Relaxed point defects in GaS (P63/mmc)

Each is one defect in a periodic cell, named by the atoms that it adds and removes. Nearby atoms may have rearranged, and its site needn't be the most stable one. Unless it was free, the lattice is the bulk crystal's, which may come from another functional.

One interstitial S atom (Ga28S29, charge +1, atomic moments summing to 0.6 μB), loosely relaxed in r2SCAN+rVV10:
57
Lattice="7.162 6.2024 0 -1.7905 9.3037 0 0 0 15.5072" pbc="T T T"
S -0.136 8.075 0.979
S -0.081 2.232 1.434
S 1.707 11.506 1.444
S 1.742 5.229 1.564
S 5.247 5.182 1.561
S 5.329 11.399 1.589
S 3.47 8.345 1.668
Ga 1.451 9.336 1.959
Ga -1.745 9.34 2.127
Ga 1.71 3.161 2.643
Ga -0.047 6.302 2.614
Ga 3.528 12.396 2.647
Ga 3.483 6.248 2.678
Ga 5.326 9.359 2.68
S -0.026 9.49 3.854
Ga 1.854 3.16 5.087
Ga 0.052 6.294 5.142
Ga 3.598 6.294 5.09
Ga 5.4 9.314 5.115
Ga 3.607 12.358 5.082
Ga 1.744 9.326 5.599
Ga -1.474 9.332 5.786
S 5.486 5.207 6.009
S 1.861 5.22 6.179
S 5.419 11.392 6.155
S 0.073 2.207 6.279
S 3.71 8.267 6.3
S 1.823 11.534 6.327
S 0.118 8.073 6.757
S -0.001 4.142 9.331
S 3.583 4.141 9.337
S 5.393 7.232 9.324
S 3.589 10.324 9.327
S 1.827 7.22 9.397
S 0.009 10.337 9.357
S 5.351 13.427 9.377
Ga 1.793 3.116 10.407
Ga 0.006 6.195 10.415
Ga 3.635 6.189 10.428
Ga -1.784 9.304 10.419
Ga 1.814 9.306 10.419
Ga 5.387 9.298 10.406
Ga 3.562 12.383 10.414
Ga 1.788 3.115 12.837
Ga 0.008 6.198 12.832
Ga 3.624 6.195 12.845
Ga 7.159 6.207 12.839
Ga 1.811 9.303 12.839
Ga 5.382 9.298 12.845
Ga 3.549 12.376 12.831
S -0.003 4.145 13.911
S 3.574 4.133 13.917
S 1.811 7.226 13.88
S 5.384 7.239 13.939
S 0.003 10.339 13.897
S 3.584 10.324 13.929
S 5.337 13.42 13.857

One interstitial S atom (Ga28S29, charge -1, atomic moments summing to 0.6 μB), loosely relaxed in r2SCAN+rVV10:
57
Lattice="7.162 6.2024 0 -1.7905 9.3037 0 0 0 15.5072" pbc="T T T"
S 1.752 11.611 1.207
S 3.657 8.171 1.342
S -0.114 8.195 1.409
S 5.361 5.216 1.625
S 0.011 2.096 1.671
S 1.75 5.203 1.661
S 5.293 11.358 1.666
Ga 1.786 9.382 1.856
Ga 1.86 3.088 2.71
Ga -0.044 6.23 2.717
Ga 3.533 6.251 2.714
Ga -1.768 9.301 2.67
Ga 5.263 9.26 2.668
Ga 3.455 12.417 2.688
S 1.961 10.027 3.931
Ga 5.24 9.18 5.105
Ga -1.745 9.252 5.108
Ga 1.909 3.015 5.177
Ga -0.103 6.138 5.15
Ga 3.586 6.114 5.172
Ga 1.773 8.272 5.174
Ga 3.392 12.332 5.161
S -0.004 2.043 6.093
S 5.248 11.254 6.112
S 1.723 5.133 6.176
S 5.434 5.134 6.171
S -0.166 8.132 6.387
S 3.684 8.082 6.435
S 1.759 11.59 6.534
S 0.011 4.235 9.323
S 1.801 7.329 9.344
S 5.406 7.336 9.349
S 0.009 10.439 9.328
S 3.601 10.431 9.328
S 3.594 4.263 9.352
S 5.377 13.525 9.358
Ga 0.032 0.096 10.411
Ga 1.809 3.209 10.393
Ga 0.017 6.292 10.409
Ga 3.61 6.321 10.416
Ga 1.808 9.409 10.382
Ga 5.395 9.408 10.406
Ga 3.583 12.497 10.403
Ga 0.026 0.091 12.837
Ga 1.809 3.214 12.835
Ga 0.014 6.293 12.843
Ga 3.612 6.328 12.839
Ga 1.809 9.407 12.819
Ga 5.402 9.403 12.842
Ga 3.586 12.5 12.835
S 0.018 4.234 13.929
S 3.592 4.261 13.89
S 1.799 7.343 13.901
S 5.409 7.337 13.911
S 0.019 10.438 13.899
S 3.595 10.428 13.905
S 5.372 13.525 13.901

Ga in place of one S atom (Ga29S27, charge +1), relaxed in r2SCAN+rVV10:
56
Lattice="7.162 6.2024 0 -1.7905 9.3037 0 0 0 15.5072" pbc="T T T"
Ga 6.616 8.644 0.664
S 5.344 5.434 1.535
S 3.304 8.242 1.495
S -0.089 8.296 1.494
S 1.729 11.464 1.503
S 5.156 11.547 1.535
S 1.558 4.983 1.567
Ga 5.057 9.421 2.46
Ga 0.119 0.293 2.576
Ga 1.576 2.774 2.587
Ga -0.13 6.228 2.597
Ga 3.395 6.171 2.576
Ga 1.641 9.382 2.588
Ga 3.426 12.64 2.608
Ga 1.654 3.095 5.036
Ga 3.436 6.205 5.011
Ga -0.115 6.255 5.021
Ga 7.064 6.266 5.032
Ga 5.27 9.314 4.954
Ga 1.662 9.373 5.022
Ga 3.434 12.495 5.03
S 3.473 8.305 6.021
S 5.236 11.388 6.017
S -0.157 2.124 6.12
S 1.66 5.179 6.088
S 5.265 5.246 6.104
S -0.1 8.313 6.113
S 1.685 11.42 6.127
S 0.13 4.069 9.409
S 3.707 4.081 9.445
S 5.496 7.153 9.401
S 0.128 10.267 9.418
S 3.686 10.271 9.396
S 5.506 13.359 9.448
S 1.915 7.15 9.48
Ga 5.49 9.233 10.421
Ga 1.919 3.03 10.481
Ga 0.124 6.103 10.521
Ga 3.739 6.143 10.522
Ga -1.658 9.241 10.48
Ga 1.918 9.24 10.502
Ga 3.708 12.327 10.495
Ga 5.462 9.249 12.848
Ga 1.952 3.005 12.92
Ga -1.624 9.231 12.915
Ga 1.937 9.222 12.944
Ga 3.707 12.336 12.933
Ga 0.114 6.148 12.974
Ga 3.698 6.12 12.976
S 0.101 3.974 14.03
S 3.704 4.061 14.031
S 1.906 7.154 14.035
S 5.557 7.225 14.03
S 0.134 10.265 14.021
S 3.72 10.26 14.007
S 5.484 13.38 14.018

Ga in place of one S atom (Ga29S27, charge +3), relaxed in r2SCAN+rVV10:
56
Lattice="7.162 6.2024 0 -1.7905 9.3037 0 0 0 15.5072" pbc="T T T"
Ga -0.149 2.033 0.23
S 1.806 5.14 1.485
S 5.441 5.213 1.475
S 0.003 8.294 1.496
S 3.612 8.255 1.496
S 5.432 11.346 1.473
S 1.788 11.411 1.498
Ga 0.036 6.186 2.597
Ga 3.623 6.198 2.589
Ga 1.799 9.327 2.588
Ga 5.333 9.325 2.613
Ga 3.644 12.41 2.562
Ga -1.756 9.134 2.699
Ga 2.027 3.243 2.75
Ga 0.055 6.211 5.031
Ga 3.621 6.191 5.027
Ga 1.837 9.319 5.021
Ga 3.638 12.417 5.011
Ga 5.454 9.284 5.09
Ga 1.825 3.109 5.194
Ga -1.741 9.336 5.152
S 1.838 5.202 6.137
S 5.414 5.164 6.1
S 0.068 8.273 6.102
S 3.633 8.272 6.061
S 1.873 11.375 6.105
S 5.424 11.37 6.065
S 0.045 2.075 6.192
S -0.064 4.125 9.398
S 3.53 4.137 9.424
S 5.309 7.21 9.394
S -0.05 10.316 9.399
S 3.487 10.318 9.415
S 5.323 13.395 9.413
S 1.729 7.218 9.495
Ga 1.735 3.086 10.433
Ga 7.112 6.173 10.422
Ga 5.303 9.286 10.417
Ga -0.065 6.156 10.503
Ga 3.554 6.193 10.5
Ga 1.712 9.304 10.509
Ga 3.526 12.386 10.481
Ga 5.269 9.321 12.842
Ga 5.322 15.45 12.849
Ga 1.761 3.099 12.864
Ga 3.522 12.391 12.918
Ga -0.075 6.237 12.961
Ga 3.477 6.151 12.96
Ga 1.771 9.272 12.972
S -0.072 4.044 14.009
S 3.511 4.102 14.025
S 5.372 7.265 13.994
S 3.533 10.327 14.026
S -0.136 10.363 14.033
S 5.294 13.44 14.024
S 1.724 7.216 14.062

Ga in place of one S atom (Ga29S27, charge -1), relaxed in r2SCAN+rVV10:
56
Lattice="7.162 6.2024 0 -1.7905 9.3037 0 0 0 15.5072" pbc="T T T"
S 5.255 5.101 1.548
S 3.474 8.317 1.533
S 1.898 11.33 1.536
S 1.873 5.236 1.563
S 0.019 8.156 1.56
S 5.355 11.505 1.558
Ga 0.004 2.057 1.87
Ga 1.937 3.158 2.538
Ga 5.25 9.404 2.508
Ga 5.329 15.337 2.525
Ga 1.714 9.309 2.638
Ga 0.038 6.14 2.657
Ga 3.6 6.288 2.651
Ga 3.565 12.417 2.697
Ga 1.885 3.144 4.989
Ga 5.293 9.367 4.969
Ga 5.348 15.409 4.979
Ga 0.012 6.19 5.096
Ga 3.579 6.24 5.096
Ga 1.778 9.314 5.087
Ga 3.569 12.417 5.134
S 0.002 2.072 5.939
S 1.811 5.174 6.182
S 5.349 5.189 6.2
S -0.002 8.268 6.164
S 3.575 8.301 6.181
S 1.795 11.358 6.21
S 5.382 11.385 6.189
S 0.003 4.13 9.356
S 3.583 4.134 9.37
S 1.791 7.234 9.374
S 5.377 7.233 9.35
S -0.001 10.336 9.353
S 3.586 10.33 9.365
S 5.378 13.436 9.368
Ga 1.794 3.096 10.428
Ga 0.007 6.193 10.439
Ga 3.595 6.207 10.434
Ga -1.784 9.305 10.428
Ga 1.791 9.309 10.432
Ga 5.383 9.294 10.428
Ga 3.591 12.4 10.43
Ga 1.794 3.096 12.862
Ga 0.006 6.195 12.877
Ga 3.594 6.203 12.871
Ga -1.782 9.303 12.863
Ga 1.797 9.306 12.869
Ga 5.384 9.295 12.864
Ga 3.591 12.401 12.86
S 3.581 4.128 13.923
S 1.795 7.235 13.927
S -0.004 10.338 13.948
S 3.59 10.333 13.926
S 5.372 13.439 13.93
S 0.003 4.121 13.953
S 5.384 7.236 13.952

Ga in place of one S atom (Ga29S27, charge -3), loosely relaxed in r2SCAN+rVV10:
56
Lattice="7.162 6.2024 0 -1.7905 9.3037 0 0 0 15.5072" pbc="T T T"
Ga -0.028 2.054 0.865
S 5.266 5.105 1.619
S 1.806 5.198 1.621
S -0.006 8.209 1.627
S 3.494 8.278 1.584
S 1.87 11.321 1.597
S 5.33 11.467 1.628
Ga 1.622 2.949 2.408
Ga 7.095 6.407 2.444
Ga 5.514 9.198 2.407
Ga -0.006 6.179 2.661
Ga 3.552 6.231 2.657
Ga 1.746 9.288 2.655
Ga 3.544 12.406 2.717
Ga 1.776 3.069 4.908
Ga 7.119 6.179 4.929
Ga 5.347 9.294 4.908
Ga -0.026 6.194 5.089
Ga 3.554 6.199 5.093
Ga 1.771 9.29 5.091
Ga 3.544 12.4 5.137
S -0.021 2.061 6.067
S 1.771 5.131 6.142
S 5.348 5.177 6.19
S -0.033 8.267 6.156
S 3.58 8.275 6.161
S 5.359 11.344 6.164
S 1.75 11.351 6.185
S 1.798 7.221 9.256
S 0.008 4.107 9.384
S 3.58 4.083 9.354
S 5.368 7.216 9.403
S 0 10.311 9.403
S 3.606 10.319 9.387
S 5.359 13.444 9.388
Ga 0.039 6.215 10.415
Ga 3.529 6.168 10.426
Ga 1.822 9.242 10.439
Ga 1.802 3.084 10.478
Ga -1.788 9.3 10.495
Ga 5.39 9.279 10.486
Ga 3.585 12.386 10.453
Ga 0.017 6.2 12.849
Ga 0.006 0.032 12.947
Ga 1.8 3.11 12.92
Ga 3.573 6.267 12.858
Ga 1.784 9.318 12.881
Ga 5.4 9.297 12.93
Ga 3.588 12.411 12.89
S 3.592 4.16 13.93
S 1.766 7.239 13.944
S 3.598 10.34 13.945
S 5.375 13.443 13.936
S 0.013 4.16 13.995
S 5.38 7.255 14.042
S -0.005 10.362 14.035

Ga in place of one S atom (Ga29S27, charge +2, atomic moments summing to 0.6 μB), relaxed in r2SCAN+rVV10:
56
Lattice="7.162 6.2024 0 -1.7905 9.3037 0 0 0 15.5072" pbc="T T T"
Ga -0.125 2.044 0.171
S 1.777 5.108 1.582
S 5.477 5.237 1.574
S 3.666 8.241 1.587
S -0.013 8.332 1.582
S 5.43 11.307 1.567
S 1.756 11.425 1.599
Ga 0.012 6.21 2.647
Ga 3.61 6.163 2.646
Ga 1.833 9.323 2.632
Ga 3.643 12.414 2.628
Ga 5.46 9.251 2.736
Ga 1.798 3.106 2.794
Ga -1.747 9.321 2.786
Ga 0.031 6.213 5.088
Ga 3.609 6.181 5.087
Ga 1.836 9.304 5.073
Ga 3.628 12.413 5.076
Ga 1.79 3.092 5.248
Ga -1.752 9.334 5.24
Ga 5.441 9.28 5.209
S 1.816 5.194 6.188
S 5.395 5.156 6.179
S 0.067 8.269 6.174
S 3.612 8.252 6.152
S 1.855 11.366 6.153
S 5.41 11.381 6.16
S 0.033 2.063 6.319
S -0.049 4.133 9.34
S 3.54 4.129 9.341
S 5.31 7.214 9.344
S -0.038 10.318 9.343
S 3.508 10.329 9.34
S 5.325 13.406 9.343
S 1.738 7.224 9.382
Ga 1.75 3.092 10.376
Ga -0.05 6.181 10.426
Ga 3.536 6.183 10.423
Ga 7.118 6.179 10.367
Ga 1.741 9.294 10.431
Ga 5.314 9.297 10.36
Ga 3.534 12.392 10.42
Ga 1.779 3.108 12.805
Ga 5.281 9.329 12.783
Ga 5.324 15.452 12.793
Ga 3.471 6.152 12.873
Ga -0.059 6.253 12.878
Ga 1.793 9.264 12.888
Ga 3.529 12.396 12.864
S -0.058 4.096 13.899
S 5.335 7.248 13.881
S -0.084 10.343 13.916
S 3.523 4.111 13.967
S 1.733 7.218 13.996
S 3.543 10.33 13.964
S 5.305 13.442 13.961

Ga in place of one S atom (Ga29S27, charge -2, atomic moments summing to 0.5 μB), loosely relaxed in r2SCAN+rVV10:
56
Lattice="7.162 6.2024 0 -1.7905 9.3037 0 0 0 15.5072" pbc="T T T"
Ga -0.03 2.043 1.235
S 5.234 5.085 1.549
S 3.461 8.294 1.536
S 1.882 11.313 1.531
S 1.831 5.222 1.553
S -0.006 8.164 1.559
S 5.331 11.495 1.559
Ga 1.767 3.051 2.404
Ga 7.09 6.203 2.42
Ga 5.37 9.308 2.402
Ga 0.007 6.149 2.628
Ga 3.563 6.254 2.62
Ga 1.706 9.292 2.612
Ga 3.539 12.401 2.672
Ga 1.816 3.103 4.88
Ga 5.306 9.326 4.879
Ga 5.326 15.447 4.892
Ga 1.755 9.295 5.05
Ga -0.025 6.182 5.059
Ga 3.551 6.21 5.057
Ga 3.541 12.398 5.093
S -0.023 2.063 5.94
S 1.775 5.141 6.117
S 5.342 5.178 6.142
S -0.039 8.262 6.115
S 3.565 8.284 6.119
S 1.751 11.352 6.147
S 5.351 11.351 6.135
S 0.008 4.117 9.402
S 3.585 4.113 9.401
S 1.798 7.225 9.368
S 5.379 7.226 9.408
S 0.004 10.323 9.411
S 3.596 10.322 9.411
S 5.374 13.438 9.415
Ga 1.8 3.09 10.49
Ga 0.022 6.195 10.471
Ga 3.577 6.19 10.473
Ga -1.781 9.303 10.5
Ga 1.807 9.279 10.478
Ga 5.39 9.286 10.495
Ga 3.591 12.392 10.481
Ga 0.01 0.017 12.949
Ga 1.799 3.104 12.936
Ga 0.015 6.205 12.91
Ga 3.582 6.218 12.91
Ga 1.802 9.304 12.919
Ga 5.395 9.294 12.941
Ga 3.593 12.406 12.917
S 0.01 4.144 14.012
S 3.59 4.136 13.978
S 1.791 7.234 13.983
S 5.376 7.241 14.034
S 0.007 10.345 14.025
S 3.597 10.337 13.979
S 5.375 13.442 13.978

S in place of one Ga atom (Ga27S29, charge +1), loosely relaxed in r2SCAN+rVV10:
56
Lattice="7.162 6.2024 0 -1.7905 9.3037 0 0 0 15.5072" pbc="T T T"
S 1.672 5.087 1.48
S 3.543 8.28 1.508
S 5.323 11.423 1.463
S 1.808 11.465 1.53
S -0.049 8.323 1.575
S -0.068 1.898 1.791
S 5.432 5.325 1.792
Ga -0.056 6.297 2.535
Ga 1.7 9.317 2.53
Ga 3.347 6.239 2.583
Ga 5.238 9.419 2.602
Ga 1.86 3.122 2.709
Ga 3.605 12.339 2.7
S 6.323 6.67 3.113
Ga -0.05 6.139 4.98
Ga 3.443 6.265 5.024
Ga 1.797 9.379 4.972
Ga 5.274 9.378 5.042
Ga 1.834 3.156 5.134
Ga 3.568 12.358 5.136
Ga 7.129 6.218 5.489
S -0.041 2.158 6.118
S 5.252 5.176 6.113
S 0.025 8.252 6.062
S 3.536 8.303 6.12
S 1.736 5.209 6.183
S 1.774 11.365 6.205
S 5.368 11.392 6.204
S 0.07 4.101 9.338
S 3.651 4.1 9.324
S 1.856 7.203 9.332
S 5.443 7.199 9.324
S 0.066 10.302 9.335
S 3.65 10.301 9.332
S 5.441 13.41 9.333
Ga 1.869 3.069 10.407
Ga 0.074 6.17 10.413
Ga 3.654 6.167 10.398
Ga -1.718 9.272 10.416
Ga 1.864 9.269 10.411
Ga 5.444 9.265 10.405
Ga 3.655 12.371 10.404
Ga 1.873 3.067 12.85
Ga 3.652 6.173 12.837
Ga 5.441 9.261 12.843
Ga 3.659 12.372 12.842
Ga 0.072 6.168 12.858
Ga -1.716 9.272 12.855
Ga 1.86 9.266 12.852
S 0.066 4.086 13.922
S 3.66 4.111 13.922
S 1.861 7.196 13.92
S 5.437 7.199 13.924
S 0.069 10.31 13.927
S 3.649 10.302 13.912
S 5.436 13.407 13.924

S in place of one Ga atom (Ga27S29, charge -1), loosely relaxed in r2SCAN+rVV10:
56
Lattice="7.162 6.2024 0 -1.7905 9.3037 0 0 0 15.5072" pbc="T T T"
S 0.047 2.341 1.176
S 0.083 8.285 1.405
S 1.86 5.201 1.56
S 3.653 8.268 1.616
S 1.878 11.456 1.585
S 5.351 11.459 1.561
S 5.59 5.306 1.977
Ga 1.701 3.064 2.483
Ga 0.029 6.339 2.503
Ga 1.734 9.287 2.511
Ga 5.545 9.3 2.497
Ga 3.551 6.23 2.705
Ga 3.636 12.373 2.777
S 6.611 6.462 3.365
Ga 1.724 3 4.953
Ga -0.049 6.144 4.957
Ga 1.722 9.253 4.959
Ga 5.385 9.251 4.951
Ga 3.516 6.137 5.122
Ga 3.533 12.31 5.19
Ga 5.183 15.32 5.53
S 1.695 5.067 6.096
S 3.56 8.266 6.07
S 1.696 11.272 6.127
S 5.383 11.299 6.148
S -0.041 2.022 6.186
S -0.005 8.167 6.165
S 5.157 5.009 6.412
S 1.825 7.245 9.318
S 5.399 7.247 9.343
S 0.017 10.34 9.35
S 3.607 10.347 9.337
S 5.387 13.452 9.339
S 0.026 4.143 9.351
S 3.586 4.131 9.364
Ga 1.808 3.101 10.437
Ga 0.034 6.227 10.398
Ga 3.61 6.212 10.41
Ga -1.765 9.311 10.431
Ga 1.822 9.308 10.41
Ga 5.401 9.315 10.42
Ga 3.607 12.41 10.417
Ga 0.036 6.242 12.826
Ga 3.616 6.225 12.838
Ga 1.823 9.315 12.844
Ga 3.62 12.42 12.847
Ga 1.821 3.113 12.868
Ga -1.758 9.323 12.867
Ga 5.407 9.322 12.853
S 0.027 4.188 13.885
S 3.62 4.158 13.917
S 1.827 7.249 13.907
S 5.395 7.252 13.923
S 0.038 10.35 13.925
S 3.608 10.351 13.914
S 5.397 13.456 13.918

S in place of one Ga atom (Ga27S29, charge -3), loosely relaxed in r2SCAN+rVV10:
56
Lattice="7.162 6.2024 0 -1.7905 9.3037 0 0 0 15.5072" pbc="T T T"
S -0.005 2.231 1.178
S 5.197 5.065 1.163
S 0.164 8.191 1.181
S 1.769 11.331 1.643
S 5.344 11.418 1.645
S 1.773 5.164 1.658
S 3.64 8.279 1.652
Ga 1.622 2.987 2.513
Ga 3.74 6.108 2.51
Ga -0.021 6.404 2.518
Ga 1.63 9.2 2.529
Ga 5.559 9.219 2.531
Ga 3.56 12.609 2.532
S 7.13 6.177 3.563
Ga 1.665 3.025 4.97
Ga 3.68 6.135 4.969
Ga -0.014 6.339 4.971
Ga 1.681 9.24 4.979
Ga 5.478 9.26 4.975
Ga 3.558 12.531 4.976
Ga 7.148 6.19 5.659
S 1.779 5.166 5.989
S 3.611 8.269 5.984
S 1.759 11.353 5.995
S 5.359 11.409 5.995
S -0.016 2.198 6.418
S 5.233 5.088 6.429
S 0.123 8.2 6.423
S 3.566 4.117 9.37
S -0.002 4.165 9.367
S 1.823 7.236 9.366
S 5.384 7.246 9.386
S 0.004 10.33 9.384
S 3.586 10.342 9.367
S 5.366 13.446 9.388
Ga 1.774 3.103 10.448
Ga 0.023 6.228 10.447
Ga 3.602 6.185 10.448
Ga -1.782 9.309 10.474
Ga 1.809 9.299 10.453
Ga 5.386 9.323 10.452
Ga 3.576 12.407 10.456
Ga 0.008 0.01 12.916
Ga 1.778 3.108 12.879
Ga 0.021 6.225 12.881
Ga 3.594 6.196 12.879
Ga 1.803 9.305 12.897
Ga 5.39 9.323 12.895
Ga 3.578 12.424 12.897
S 3.556 4.128 13.946
S 0.002 4.171 13.947
S 1.819 7.235 13.949
S 5.367 7.252 13.948
S 0.012 10.347 13.953
S 3.586 10.35 13.955
S 5.376 13.44 13.951

S in place of one Ga atom (Ga27S29, charge -2, atomic moments summing to 0.6 μB), loosely relaxed in r2SCAN+rVV10:
56
Lattice="7.162 6.2024 0 -1.7905 9.3037 0 0 0 15.5072" pbc="T T T"
S -0.03 2.293 1.168
S 5.211 5.085 1.257
S -0.004 8.257 1.533
S 1.763 5.198 1.628
S 3.591 8.281 1.607
S 1.745 11.312 1.648
S 5.333 11.418 1.64
Ga 1.612 3.009 2.517
Ga 3.699 6.131 2.519
Ga 5.502 9.24 2.51
Ga 3.526 12.568 2.537
Ga -0.019 6.272 2.627
Ga 1.717 9.232 2.645
S -1.526 9.48 3.432
Ga 1.712 3.027 4.967
Ga 3.671 6.145 4.982
Ga 5.459 9.231 4.973
Ga 3.576 12.447 4.983
Ga 0.024 6.221 5.066
Ga 1.772 9.222 5.072
Ga -1.692 9.233 5.568
S 1.778 11.346 6.041
S 5.362 11.338 6.049
S 1.841 5.127 6.059
S 3.652 8.231 6.073
S 0.011 2.132 6.334
S 5.331 5.091 6.306
S 0.154 8.149 6.415
S -0.018 4.164 9.347
S 3.569 10.356 9.343
S 3.56 4.142 9.36
S 1.806 7.247 9.357
S 5.362 7.247 9.37
S -0.011 10.343 9.357
S 5.35 13.456 9.357
Ga 1.767 3.114 10.421
Ga -0.001 6.234 10.415
Ga 3.581 6.205 10.447
Ga 7.158 6.215 10.445
Ga 1.792 9.317 10.427
Ga 5.363 9.326 10.426
Ga 3.567 12.417 10.435
Ga -0.015 6.235 12.842
Ga 1.764 3.116 12.852
Ga 3.574 6.21 12.884
Ga 7.152 6.218 12.889
Ga 1.782 9.322 12.867
Ga 5.362 9.326 12.867
Ga 3.561 12.425 12.878
S 3.539 4.134 13.929
S -0.018 4.181 13.905
S 1.772 7.253 13.93
S 5.353 7.26 13.937
S -0.008 10.354 13.933
S 3.566 10.355 13.939
S 5.356 13.45 13.935
